Relaxed point defects in HfTiO4 (P2/c)

Each is one defect in a periodic cell, named by the atoms that it adds and removes. Nearby atoms may have rearranged, and its site needn't be the most stable one. Unless it was free, the lattice is the bulk crystal's, which may come from another functional.

One interstitial Hf atom (Hf17O64Ti16, charge +3, atomic moments summing to 0.9 μB), loosely relaxed in r2SCAN:
97
Lattice="9.5355 -5.5336 -0.1617 -9.5355 -5.5336 0.1617 0.3476 -5.5336 -10.0743" pbc="T T T"
O 3.99 -11.588 -9.83
O -0.793 -6.027 -9.752
O -0.707 -11.658 -9.728
O -5.485 -11.567 -9.702
O -0.933 -8.883 -9.687
O -0.927 -14.427 -9.566
O 3.803 -8.876 -9.638
O -5.705 -8.885 -9.483
Hf 2.67 -12.785 -8.86
Ti 0.312 -10.053 -8.884
Ti 5.074 -10.035 -8.896
Hf 2.662 -7.213 -8.936
Ti 0.298 -15.593 -8.758
Hf -2.062 -7.253 -8.774
Hf -2.05 -12.75 -8.697
Ti -4.463 -10.079 -8.736
O 6.342 -8.875 -8.156
O 1.535 -8.889 -8.073
O 1.537 -14.412 -7.952
O 6.156 -11.59 -7.966
O -3.22 -8.887 -7.988
O 1.407 -11.553 -7.878
O 1.319 -6.122 -7.907
O -3.435 -11.566 -7.768
O -0.851 -10.512 -7.308
O 4.031 -10.449 -7.34
O 3.692 -7.652 -7.182
O -0.773 -4.992 -7.222
O -5.548 -10.412 -7.093
O -1.011 -7.756 -7.079
O -0.999 -13.235 -7.013
O -5.803 -7.653 -6.975
Hf 7.375 -9.398 -6.462
Ti 0.238 -11.891 -6.421
Hf 2.598 -9.396 -6.374
Ti 0.282 -6.583 -6.389
Ti 4.902 -6.479 -6.45
Hf -2.224 -9.422 -6.27
Ti -4.492 -6.484 -6.322
Hf -6.927 -9.289 -6.09
O 6.136 -7.761 -5.72
O -3.339 -7.766 -5.479
O 1.503 -7.707 -5.524
O 1.171 -10.439 -5.37
O 1.516 -13.121 -5.31
O 1.282 -5.019 -5.339
O -3.41 -5.043 -5.232
O -3.393 -10.684 -5.08
O 3.904 -11.476 -4.995
O -0.877 -6.285 -4.761
O 3.921 -6.088 -4.786
O -0.929 -11.747 -4.654
O 3.679 -8.893 -4.666
O -1.16 -8.964 -4.563
O -1.082 -3.548 -4.57
O -5.826 -8.798 -4.4
Hf 6.851 -6.989 -4.032
Ti 4.955 -10.086 -3.944
Ti 0.133 -10.014 -3.779
Hf 2.606 -7.29 -3.82
Ti 0.135 -5.076 -3.781
Hf 0.132 -2.211 -3.774
Hf -2.343 -7.286 -3.742
Ti -4.694 -10.085 -3.619
Hf -6.596 -6.994 -3.524
O 6.084 -8.794 -3.163
O 1.424 -8.961 -2.998
O 1.35 -3.546 -2.989
O 1.191 -11.743 -2.907
O -3.42 -8.885 -2.898
O 1.145 -6.283 -2.799
O -3.646 -6.079 -2.766
O 5.901 -5.931 -2.721
O -5.88 -5.153 -2.32
O 3.675 -5.039 -2.328
O -0.907 -10.437 -2.188
O -1.013 -5.015 -2.221
O -1.256 -2.053 -2.248
O 3.607 -7.764 -2.083
O -1.238 -7.708 -2.04
O -5.869 -7.762 -1.84
Hf 2.493 -9.419 -1.293
Hf 2.426 -3.86 -1.26
Hf -2.35 -3.758 -1.318
Hf -2.339 -9.396 -1.194
Ti -0.02 -6.583 -1.174
Ti 4.757 -6.481 -1.237
Ti -4.637 -6.477 -1.111
Ti 0.03 -0.819 -1.138
O 6.065 -7.653 -0.586
O 1.276 -7.753 -0.483
O 1.265 -2.165 -0.546
O -3.428 -7.65 -0.379
O 5.769 -4.914 -0.377
O 1.121 -10.507 -0.254
O 1.038 -4.993 -0.338
O -3.727 -4.875 -0.307

One interstitial Ti atom (Hf16O64Ti17, charge +4), loosely relaxed in r2SCAN:
97
Lattice="9.5355 -5.5336 -0.1617 -9.5355 -5.5336 0.1617 0.3476 -5.5336 -10.0743" pbc="T T T"
O 4.01 -11.608 -9.832
O -0.769 -6.071 -9.785
O -0.707 -11.66 -9.714
O -5.491 -11.583 -9.696
O -0.933 -8.895 -9.684
O 3.794 -8.898 -9.66
O -0.934 -14.45 -9.578
O -5.708 -8.896 -9.479
Hf 2.693 -12.797 -8.86
Ti 0.305 -10.051 -8.879
Ti 5.073 -10.051 -8.895
Hf 2.677 -7.238 -8.916
Ti 0.304 -15.584 -8.757
Hf -2.083 -7.264 -8.773
Hf -2.066 -12.774 -8.719
Ti -4.462 -10.094 -8.736
O 1.541 -8.914 -8.059
O 6.349 -8.895 -8.134
O 1.542 -14.428 -7.954
O 6.137 -11.61 -7.963
O -3.217 -8.895 -7.992
O 1.38 -11.603 -7.852
O 1.317 -6.126 -7.922
O -3.433 -11.584 -7.777
O 4.011 -10.467 -7.352
O -0.829 -10.509 -7.247
O 3.713 -7.666 -7.177
O -0.774 -4.98 -7.241
O -5.537 -10.421 -7.092
O -1.015 -7.742 -7.082
O -0.988 -13.22 -7.023
O -5.821 -7.661 -6.949
Ti 0.24 -11.9 -6.426
Hf 7.386 -9.386 -6.447
Ti 0.282 -6.573 -6.392
Ti 4.921 -6.486 -6.443
Hf -2.228 -9.388 -6.253
Hf 2.615 -9.398 -6.349
Ti -4.503 -6.481 -6.308
Hf -6.913 -9.321 -6.089
O 6.166 -7.749 -5.707
O -3.341 -7.749 -5.464
O 1.5 -7.703 -5.529
O 1.18 -10.456 -5.369
O 1.423 -13.128 -5.278
O 1.282 -5.022 -5.337
O -3.421 -5.019 -5.233
O -3.364 -10.684 -5.077
O 3.889 -11.466 -4.982
O -0.895 -6.223 -4.767
O 3.917 -6.064 -4.8
O 3.687 -8.871 -4.653
O -0.858 -11.795 -4.642
O -1.15 -8.957 -4.553
O -1.028 -3.446 -4.556
O -5.854 -8.795 -4.396
Hf 6.908 -6.991 -4.02
Ti 4.949 -10.079 -3.933
Ti 0.133 -10.034 -3.778
Hf 2.599 -7.263 -3.83
Ti 0.133 -5.029 -3.78
Ti 0.135 -2.225 -3.782
Hf -2.333 -7.261 -3.728
Ti -4.686 -10.078 -3.628
Hf -6.651 -6.998 -3.535
O 6.116 -8.791 -3.166
O 1.416 -8.956 -3.007
O 1.295 -3.445 -3.005
O 1.12 -11.791 -2.92
O -3.426 -8.864 -2.909
O 1.162 -6.223 -2.792
O -3.644 -6.056 -2.753
O 5.92 -5.919 -2.73
O -5.909 -5.154 -2.322
O 3.684 -5.021 -2.329
O -1.158 -2.061 -2.285
O -0.916 -10.456 -2.193
O -1.017 -5.021 -2.225
O 3.609 -7.752 -2.095
O -1.234 -7.705 -2.032
O -5.9 -7.751 -1.852
Hf 2.494 -9.39 -1.307
Ti 4.768 -6.481 -1.251
Hf 2.413 -3.851 -1.279
Hf -2.359 -3.789 -1.315
Hf -2.355 -9.402 -1.217
Ti -0.019 -6.574 -1.17
Ti -4.657 -6.485 -1.118
Ti 0.025 -0.836 -1.137
O 6.085 -7.661 -0.611
O 1.28 -7.741 -0.479
O 1.254 -2.152 -0.538
O -3.449 -7.666 -0.386
O 5.787 -4.933 -0.364
O 1.091 -10.508 -0.315
O 1.036 -4.98 -0.321
O -3.734 -4.887 -0.304

One interstitial Ti atom (Hf16O64Ti17, charge +3, atomic moments summing to 0.9 μB), loosely relaxed in r2SCAN:
97
Lattice="9.5355 -5.5336 -0.1617 -9.5355 -5.5336 0.1617 0.3476 -5.5336 -10.0743" pbc="T T T"
O 4.013 -11.614 -9.827
O -0.768 -6.064 -9.776
O -0.707 -11.665 -9.722
O -5.489 -11.589 -9.695
O -0.934 -8.9 -9.668
O 3.793 -8.903 -9.66
O -0.933 -14.447 -9.577
O -5.71 -8.901 -9.481
Hf 2.679 -12.79 -8.863
Ti 0.308 -10.068 -8.867
Ti 5.074 -10.049 -8.896
Hf 2.671 -7.238 -8.92
Ti 0.302 -15.603 -8.771
Hf -2.068 -7.257 -8.771
Hf -2.059 -12.775 -8.715
Ti -4.462 -10.095 -8.736
O 1.541 -8.91 -8.061
O 6.353 -8.902 -8.134
O 1.54 -14.43 -7.969
O 6.133 -11.616 -7.97
O -3.215 -8.901 -7.991
O 1.382 -11.594 -7.857
O 1.32 -6.13 -7.912
O -3.433 -11.59 -7.778
O -0.828 -10.51 -7.26
O 4.018 -10.459 -7.342
O 3.711 -7.663 -7.177
O -0.778 -4.986 -7.24
O -5.539 -10.422 -7.093
O -1.013 -7.742 -7.073
O -0.991 -13.225 -7.021
O -5.815 -7.658 -6.964
Ti 0.247 -11.922 -6.393
Hf 2.613 -9.393 -6.351
Hf 7.397 -9.386 -6.431
Ti 0.277 -6.565 -6.373
Ti 4.925 -6.487 -6.438
Hf -2.222 -9.404 -6.259
Ti -4.503 -6.484 -6.309
Hf -6.921 -9.311 -6.099
O 6.166 -7.753 -5.703
O -3.337 -7.749 -5.471
O 1.501 -7.701 -5.524
O 1.183 -10.444 -5.364
O 1.462 -13.12 -5.317
O 1.288 -5.018 -5.343
O -3.425 -5.025 -5.232
O -3.374 -10.684 -5.09
O 3.889 -11.489 -4.973
O -0.883 -6.216 -4.76
O 3.921 -6.081 -4.797
O -0.878 -11.749 -4.655
O -1.149 -8.944 -4.559
O 3.679 -8.881 -4.649
O -1.032 -3.46 -4.558
O -5.845 -8.816 -4.404
Hf 6.936 -7.029 -4.008
Ti 4.938 -10.09 -3.929
Ti 0.133 -10.015 -3.779
Hf 2.59 -7.256 -3.818
Ti 0.132 -4.954 -3.781
Ti 0.131 -2.145 -3.775
Hf -2.325 -7.253 -3.741
Ti -4.675 -10.089 -3.633
Hf -6.675 -7.031 -3.549
O 6.104 -8.811 -3.158
O 1.413 -8.942 -3.001
O 1.295 -3.459 -3
O 1.144 -11.746 -2.906
O -3.418 -8.875 -2.913
O 1.15 -6.215 -2.802
O -3.649 -6.074 -2.759
O 5.917 -5.947 -2.745
O -5.897 -5.151 -2.31
O 3.688 -5.025 -2.329
O -0.919 -10.445 -2.195
O -1.023 -5.017 -2.217
O -1.202 -2.055 -2.242
O 3.604 -7.75 -2.089
O -1.235 -7.703 -2.038
O -5.899 -7.756 -1.857
Hf 2.488 -9.405 -1.303
Ti 4.769 -6.482 -1.251
Hf 2.404 -3.852 -1.291
Hf -2.353 -3.778 -1.306
Hf -2.351 -9.395 -1.214
Ti -0.014 -6.565 -1.189
Ti 0.019 -0.853 -1.169
Ti -4.661 -6.486 -1.124
O 6.079 -7.658 -0.596
O 1.279 -7.74 -0.488
O 1.257 -2.156 -0.54
O -3.446 -7.663 -0.385
O 5.781 -4.924 -0.377
O 1.093 -10.509 -0.299
O 1.042 -4.988 -0.32
O -3.734 -4.888 -0.305

O in place of one Hf atom (Hf15O65Ti16, charge -2), loosely relaxed in r2SCAN:
96
Lattice="9.5355 -5.5336 -0.1617 -9.5355 -5.5336 0.1617 0.3476 -5.5336 -10.0743" pbc="T T T"
O -0.666 -6.211 -9.779
O -0.639 -11.703 -9.654
O -5.442 -11.638 -9.678
O -0.966 -14.491 -9.629
O -0.957 -8.935 -9.61
O 3.86 -8.792 -9.596
O -5.523 -8.932 -9.534
Ti 0.28 -10.086 -8.897
Ti 5.024 -10.139 -8.936
Hf 2.655 -7.167 -8.91
Ti 0.28 -15.676 -8.841
Hf -2.08 -12.835 -8.784
Hf -2.096 -7.218 -8.782
Ti -4.435 -10.099 -8.75
O 6.356 -8.955 -8.151
O 2.654 -12.352 -8.125
O 1.522 -8.876 -8.113
O 1.311 -14.54 -7.952
O 5.96 -11.731 -8.03
O -3.142 -8.943 -7.975
O -3.406 -11.681 -7.791
O 1.328 -6.107 -7.812
O 1.665 -11.436 -7.516
O 4.09 -10.358 -7.258
O -0.93 -5.072 -7.306
O -0.697 -10.525 -7.245
O -5.565 -10.447 -7.177
O 3.679 -7.645 -7.163
O 3.447 -13 -7.106
O -1.023 -7.723 -7.074
O -1.026 -13.235 -7.043
Hf 2.522 -9.422 -6.419
Hf 7.385 -9.383 -6.426
Ti 4.969 -6.518 -6.436
Hf -7.041 -9.387 -6.274
Hf -2.097 -9.402 -6.278
Ti 0.207 -6.504 -6.291
Ti 0.19 -12.066 -6.186
Ti -4.514 -6.387 -6.186
O 6.211 -7.718 -5.639
O 1.393 -13.27 -5.451
O -3.331 -7.69 -5.508
O 1.44 -7.716 -5.542
O 6.026 -10.541 -5.424
O -3.497 -10.516 -5.328
O 1.204 -10.484 -5.288
O 1.226 -4.983 -5.348
O 3.895 -6.142 -4.852
O -0.937 -11.634 -4.727
O 3.614 -8.954 -4.675
O -0.911 -6.106 -4.742
O -5.873 -8.906 -4.591
O -5.683 -6.125 -4.603
O -1.116 -8.916 -4.536
O -1.113 -3.395 -4.546
Hf 7.24 -7.26 -3.922
Ti -4.63 -10.095 -3.816
Ti 4.782 -10.126 -3.816
Hf -2.271 -7.218 -3.754
Hf 2.526 -7.248 -3.835
Ti 0.179 -10.078 -3.727
Ti 0.141 -4.595 -3.721
Hf -7.008 -7.335 -3.607
O 6.1 -8.91 -3.128
O -3.406 -8.904 -2.998
O 1.433 -8.948 -3.02
O 1.446 -3.48 -2.964
O 1.143 -11.707 -2.871
O 1.133 -6.153 -2.858
O 5.976 -6.056 -2.936
O -3.642 -6.107 -2.757
O 3.802 -4.965 -2.478
O -0.917 -10.484 -2.159
O -1.024 -4.954 -2.227
O 3.59 -7.662 -2.135
O -5.772 -4.935 -2.095
O -1.207 -2.158 -2.061
O -1.261 -7.664 -2.048
O -5.929 -7.739 -1.918
Ti 4.812 -6.413 -1.378
Hf -2.341 -9.368 -1.283
Hf -2.382 -3.812 -1.271
Ti 0.078 -1.006 -1.276
Ti -4.713 -6.487 -1.169
Ti 0.08 -6.542 -1.213
Hf 2.57 -3.982 -1.19
Hf 2.442 -9.23 -1.137
O 1.186 -7.762 -0.623
O 6.057 -7.668 -0.595
O 1.322 -2.208 -0.538
O -3.481 -7.706 -0.433
O 5.946 -4.992 -0.381
O 0.995 -4.932 -0.358
O -3.626 -5.008 -0.241
O 3.617 -5.67 -0.119
O -8.374 -5.053 -0.097

O in place of one Hf atom (Hf15O65Ti16, charge -4), loosely relaxed in r2SCAN:
96
Lattice="9.5355 -5.5336 -0.1617 -9.5355 -5.5336 0.1617 0.3476 -5.5336 -10.0743" pbc="T T T"
O -0.773 -11.64 -9.797
O -0.676 -6.186 -9.768
O -5.473 -11.628 -9.681
O -0.962 -14.462 -9.616
O -0.933 -8.958 -9.561
O 3.882 -8.811 -9.591
O -5.538 -8.932 -9.52
Ti 5.045 -10.179 -8.924
Hf 2.7 -7.199 -8.851
Ti 0.291 -15.648 -8.838
Hf -2.068 -12.808 -8.773
Ti 0.416 -10.247 -8.765
Hf -2.037 -7.292 -8.793
Ti -4.452 -10.099 -8.733
O 1.65 -11.695 -8.61
O 6.358 -8.96 -8.148
O 1.574 -8.877 -8.114
O 1.364 -14.514 -7.991
O 6.038 -11.719 -8.045
O -3.16 -8.959 -7.952
O 1.311 -6.126 -7.874
O -3.455 -11.718 -7.806
O 4.084 -10.41 -7.272
O -0.88 -5.031 -7.287
O 1.569 -11.25 -7.243
O -0.842 -10.585 -7.238
O -5.616 -10.53 -7.191
O -0.986 -7.726 -7.059
O 3.712 -7.699 -7.121
O -1.027 -13.241 -7.039
O -5.736 -7.717 -6.844
Hf 2.54 -9.443 -6.375
Hf 7.353 -9.422 -6.417
Ti 4.98 -6.521 -6.409
Hf -6.939 -9.244 -6.321
Ti -4.598 -6.521 -6.269
Ti 0.248 -6.478 -6.312
Hf -2.123 -9.351 -6.232
Ti 0.104 -12.052 -6.116
O 1.477 -7.703 -5.551
O 6.221 -7.723 -5.612
O 1.412 -13.224 -5.45
O -3.259 -7.681 -5.469
O 1.265 -4.938 -5.399
O -3.533 -10.495 -5.346
O 1.16 -10.445 -5.216
O -3.47 -5.016 -5.192
O 3.915 -6.165 -4.826
O -0.869 -6.097 -4.79
O -0.975 -11.641 -4.65
O 3.632 -8.966 -4.65
O -5.7 -6.122 -4.622
O -1.091 -3.387 -4.573
O -5.906 -8.948 -4.473
O -1.113 -8.899 -4.5
Hf 7.234 -7.34 -3.854
Ti 4.836 -10.153 -3.828
Ti -4.631 -10.098 -3.778
Hf 2.545 -7.261 -3.827
Hf -2.255 -7.137 -3.766
Ti 0.202 -4.585 -3.798
Ti 0.149 -10.059 -3.677
Hf -7.002 -7.306 -3.6
O 6.132 -8.956 -3.063
O -3.406 -8.901 -2.99
O 1.431 -8.938 -3.01
O 1.441 -3.462 -2.967
O 1.139 -6.146 -2.921
O 5.967 -6.091 -2.939
O 1.13 -11.707 -2.844
O -3.681 -6.138 -2.744
O -1.082 -5.022 -2.357
O 3.801 -4.984 -2.441
O -0.946 -10.491 -2.126
O -1.259 -7.672 -2.071
O 3.604 -7.669 -2.128
O -5.792 -4.949 -2.095
O -1.169 -2.199 -2.025
O -5.942 -7.738 -1.901
Hf -2.341 -9.321 -1.281
Ti 0.064 -6.491 -1.258
Ti 4.829 -6.425 -1.345
Ti -4.743 -6.473 -1.157
Hf 2.559 -3.975 -1.181
Hf -2.267 -3.89 -1.179
Ti 0.094 -1 -1.242
Hf 2.443 -9.208 -1.141
O 1.187 -7.712 -0.682
O 6.081 -7.681 -0.593
O 0.891 -4.828 -0.538
O 1.356 -2.157 -0.504
O -3.488 -7.682 -0.415
O 5.927 -4.965 -0.419
O 1.122 -10.523 -0.294
O -3.676 -4.982 -0.24
O 3.617 -5.711 -0.084

O in place of one Hf atom (Hf15O65Ti16, charge -6), loosely relaxed in r2SCAN:
96
Lattice="9.5355 -5.5336 -0.1617 -9.5355 -5.5336 0.1617 0.3476 -5.5336 -10.0743" pbc="T T T"
O -0.596 -6.16 -9.843
O -5.43 -11.564 -9.735
O -0.94 -14.457 -9.617
O -0.65 -11.673 -9.639
O -5.431 -8.878 -9.627
O -0.933 -8.881 -9.564
O 3.931 -8.75 -9.583
Ti 5.09 -10.163 -8.905
Hf 2.765 -7.121 -8.877
Hf -2.088 -12.823 -8.774
Ti 0.354 -10.118 -8.81
Ti 0.283 -15.624 -8.724
Ti -4.45 -10.042 -8.713
Hf -1.988 -7.142 -8.71
O 1.665 -14.502 -8.345
O 5.818 -11.817 -8.17
O 1.562 -8.777 -8.186
O 6.417 -8.984 -8.11
O -3.148 -8.91 -7.952
O 1.33 -6.104 -7.892
O -3.459 -11.699 -7.846
O 1.432 -11.216 -7.588
O -1.335 -5.451 -7.624
O -0.876 -10.501 -7.253
O 4.034 -10.417 -7.287
O -5.642 -10.524 -7.213
O -0.989 -13.17 -7.068
O 3.722 -7.672 -7.142
O -0.929 -7.768 -7.032
O -5.818 -7.772 -6.803
O 0.236 -4.285 -6.624
Hf 2.468 -9.44 -6.487
Hf 7.638 -9.449 -6.436
Hf -7.175 -9.318 -6.357
Ti 5.033 -6.535 -6.414
Ti 0.241 -11.899 -6.296
Ti -4.689 -6.551 -6.327
Ti 0.223 -6.329 -6.343
Hf -2.103 -9.3 -6.237
O 6.32 -7.699 -5.671
O 1.403 -7.751 -5.636
O 1.434 -13.204 -5.511
O -3.263 -7.625 -5.497
O -3.511 -10.474 -5.377
O 6.096 -10.44 -5.447
O 1.232 -10.468 -5.257
O 1.618 -5.314 -5.045
O 4.072 -6.221 -4.781
O -0.918 -5.963 -4.799
O -0.926 -11.548 -4.732
O 3.605 -8.939 -4.737
O -5.647 -6.121 -4.617
O -5.922 -8.979 -4.522
O -1.088 -8.837 -4.496
O -1.043 -3.34 -4.468
Ti 4.892 -10.049 -3.981
Hf 2.436 -7.124 -3.99
Hf 7.311 -7.225 -3.93
Ti -4.623 -10.073 -3.824
Hf -2.262 -7.13 -3.793
Ti 0.18 -10.038 -3.718
Hf -6.975 -7.312 -3.654
Ti 0.214 -4.583 -3.675
O 1.437 -8.876 -3.057
O 6.133 -8.854 -3.115
O -3.377 -8.852 -3.02
O 1.184 -11.675 -2.908
O 6.033 -6.013 -2.925
O 1.472 -3.438 -2.931
O 1.098 -6.142 -2.789
O -3.608 -6.048 -2.794
O 3.852 -4.884 -2.44
O -0.896 -10.414 -2.171
O 3.571 -7.549 -2.211
O -0.991 -4.882 -2.207
O -1.258 -7.594 -2.053
O -5.718 -4.859 -2.135
O -1.155 -2.086 -2.058
O -5.893 -7.669 -1.939
Ti 4.81 -6.397 -1.397
Hf -2.331 -9.301 -1.295
Ti 0.173 -0.933 -1.254
Hf 2.477 -9.174 -1.193
Ti 0.076 -6.501 -1.174
Ti -4.704 -6.36 -1.226
Hf -2.332 -3.698 -1.21
Hf 2.612 -3.929 -1.144
O 1.223 -7.694 -0.647
O 6.113 -7.568 -0.594
O -3.457 -7.63 -0.451
O 1.421 -2.14 -0.531
O 1.172 -10.518 -0.363
O 1.003 -4.872 -0.351
O 5.944 -4.898 -0.404
O -3.604 -4.928 -0.252
O 3.615 -5.641 -0.116

O in place of one Hf atom (Hf15O65Ti16, charge -1, atomic moments summing to 0.9 μB), loosely relaxed in r2SCAN:
96
Lattice="9.5355 -5.5336 -0.1617 -9.5355 -5.5336 0.1617 0.3476 -5.5336 -10.0743" pbc="T T T"
O -0.676 -6.193 -9.793
O -0.657 -11.687 -9.664
O -5.444 -11.639 -9.674
O -0.965 -14.489 -9.626
O -0.96 -8.913 -9.611
O 3.86 -8.787 -9.612
O -5.533 -8.921 -9.522
Ti 0.264 -10.061 -8.926
Ti 5.021 -10.121 -8.931
Hf 2.657 -7.172 -8.914
Ti 0.281 -15.677 -8.848
Hf -2.092 -12.826 -8.799
Ti -4.435 -10.091 -8.752
Hf -2.105 -7.196 -8.783
O 2.639 -12.494 -8.2
O 1.552 -8.947 -8.082
O 6.345 -8.944 -8.138
O 1.34 -14.548 -7.961
O 5.959 -11.711 -8.011
O -3.14 -8.931 -7.98
O -3.387 -11.663 -7.776
O 1.341 -6.104 -7.791
O 1.705 -11.649 -7.723
O 4.031 -10.385 -7.271
O -0.92 -5.067 -7.3
O 3.437 -13.017 -7.216
O -0.659 -10.548 -7.248
O -5.556 -10.444 -7.181
O 3.694 -7.634 -7.162
O -1.024 -13.236 -7.055
O -1.017 -7.726 -7.086
Hf 7.407 -9.359 -6.424
Ti 4.99 -6.499 -6.43
Hf -2.09 -9.399 -6.294
Hf 2.573 -9.322 -6.348
Ti 0.191 -6.515 -6.28
Hf -7.062 -9.462 -6.247
Ti 0.143 -12.057 -6.143
Ti -4.475 -6.332 -6.149
O 6.217 -7.706 -5.631
O 1.41 -13.266 -5.503
O -3.328 -7.682 -5.511
O 1.451 -7.696 -5.513
O 1.237 -10.503 -5.352
O 6.028 -10.514 -5.431
O -3.486 -10.506 -5.316
O 1.217 -5.007 -5.316
O 3.893 -6.114 -4.858
O -0.936 -11.654 -4.716
O -0.924 -6.108 -4.739
O -5.876 -8.902 -4.612
O -1.101 -8.927 -4.551
O 3.646 -8.91 -4.629
O -5.688 -6.11 -4.621
O -1.109 -3.386 -4.54
Hf 7.216 -7.268 -3.898
Ti -4.634 -10.082 -3.813
Ti 4.779 -10.133 -3.779
Hf 2.536 -7.201 -3.811
Ti 0.211 -10.07 -3.742
Hf -2.271 -7.237 -3.748
Ti 0.117 -4.594 -3.699
Hf -7.01 -7.346 -3.63
O 6.096 -8.905 -3.113
O -3.406 -8.905 -2.99
O 1.439 -8.933 -3.022
O 1.434 -3.47 -2.974
O 1.149 -11.703 -2.888
O 5.972 -6.044 -2.913
O -3.646 -6.109 -2.763
O 1.125 -6.143 -2.829
O 3.783 -4.973 -2.473
O -0.9 -10.477 -2.187
O -1.044 -4.959 -2.224
O 3.584 -7.652 -2.114
O -5.775 -4.932 -2.085
O -1.211 -2.156 -2.054
O -1.257 -7.679 -2.043
O -5.936 -7.736 -1.934
Hf -2.337 -9.386 -1.285
Ti 4.806 -6.408 -1.35
Hf -2.39 -3.816 -1.257
Ti 0.079 -1 -1.286
Ti 0.066 -6.551 -1.204
Ti -4.718 -6.5 -1.168
Hf 2.552 -3.97 -1.197
Hf 2.434 -9.222 -1.126
O 1.185 -7.754 -0.587
O 6.049 -7.666 -0.583
O 1.309 -2.206 -0.526
O -3.484 -7.716 -0.438
O 5.937 -4.988 -0.364
O 0.986 -4.926 -0.366
O -3.632 -5.014 -0.239
O 3.604 -5.689 -0.08
O -8.375 -5.053 -0.097

O in place of one Hf atom (Hf15O65Ti16, charge -3, atomic moments summing to 0.9 μB), loosely relaxed in r2SCAN:
96
Lattice="9.5355 -5.5336 -0.1617 -9.5355 -5.5336 0.1617 0.3476 -5.5336 -10.0743" pbc="T T T"
O -0.739 -11.65 -9.754
O -0.686 -6.186 -9.776
O -5.472 -11.638 -9.661
O -0.961 -14.47 -9.63
O -0.966 -8.921 -9.628
O 3.869 -8.814 -9.592
O -5.538 -8.933 -9.508
Ti 5.036 -10.163 -8.912
Ti 0.243 -10.084 -8.939
Hf 2.683 -7.213 -8.87
Ti 0.293 -15.65 -8.839
Hf -2.081 -12.834 -8.778
Hf -2.089 -7.232 -8.791
Ti -4.446 -10.096 -8.725
O 1.731 -11.735 -8.502
O 1.546 -8.97 -8.095
O 6.359 -8.962 -8.137
O 1.374 -14.507 -8.001
O 6.02 -11.709 -8.027
O -3.129 -8.959 -7.966
O 1.312 -6.134 -7.868
O -3.422 -11.704 -7.79
O -0.707 -10.557 -7.267
O 4.099 -10.402 -7.257
O -0.887 -5.032 -7.289
O 1.752 -11.473 -7.207
O -5.595 -10.525 -7.18
O -0.99 -7.72 -7.091
O 3.7 -7.695 -7.132
O -1.022 -13.243 -7.047
O -5.732 -7.734 -6.854
Hf 2.557 -9.43 -6.363
Hf 7.35 -9.427 -6.395
Ti 4.979 -6.523 -6.417
Hf -6.944 -9.265 -6.313
Ti -4.603 -6.54 -6.26
Ti 0.242 -6.484 -6.308
Hf -2.089 -9.368 -6.247
Ti 0.105 -12.064 -6.135
O 6.22 -7.728 -5.625
O -3.25 -7.705 -5.488
O 1.471 -7.704 -5.549
O 1.403 -13.241 -5.441
O 1.264 -4.951 -5.381
O -3.51 -10.5 -5.34
O 1.184 -10.453 -5.241
O -3.465 -5.035 -5.178
O 3.929 -6.166 -4.823
O -0.875 -6.094 -4.774
O -0.98 -11.611 -4.694
O 3.632 -8.957 -4.646
O -5.698 -6.132 -4.613
O -1.095 -3.375 -4.561
O -5.906 -8.947 -4.474
O -1.098 -8.891 -4.517
Hf 7.228 -7.283 -3.889
Ti 4.814 -10.168 -3.843
Ti -4.624 -10.094 -3.792
Hf 2.54 -7.247 -3.836
Hf -2.275 -7.15 -3.777
Ti 0.189 -4.577 -3.786
Ti 0.168 -10.052 -3.697
Hf -7.013 -7.321 -3.587
O 6.097 -8.91 -3.103
O -3.409 -8.884 -2.995
O 1.43 -8.926 -3.003
O 1.12 -11.709 -2.851
O 1.143 -6.137 -2.884
O 5.982 -6.056 -2.919
O 1.436 -3.465 -2.946
O -3.646 -6.099 -2.715
O 3.806 -4.975 -2.439
O -1.059 -4.978 -2.314
O -0.942 -10.483 -2.15
O -1.259 -7.667 -2.07
O 3.591 -7.658 -2.124
O -5.787 -4.948 -2.093
O -1.209 -2.177 -2.042
O -5.946 -7.737 -1.89
Hf -2.356 -9.343 -1.291
Ti 0.055 -6.523 -1.261
Ti 4.812 -6.413 -1.345
Hf -2.376 -3.863 -1.277
Ti 0.069 -0.997 -1.255
Hf 2.571 -3.973 -1.183
Hf 2.445 -9.207 -1.133
Ti -4.743 -6.472 -1.148
O 1.188 -7.71 -0.637
O 6.053 -7.676 -0.59
O 0.924 -4.864 -0.454
O 1.316 -2.178 -0.496
O -3.493 -7.694 -0.419
O 5.934 -4.976 -0.388
O 1.121 -10.531 -0.294
O -3.67 -4.986 -0.23
O 3.611 -5.713 -0.078
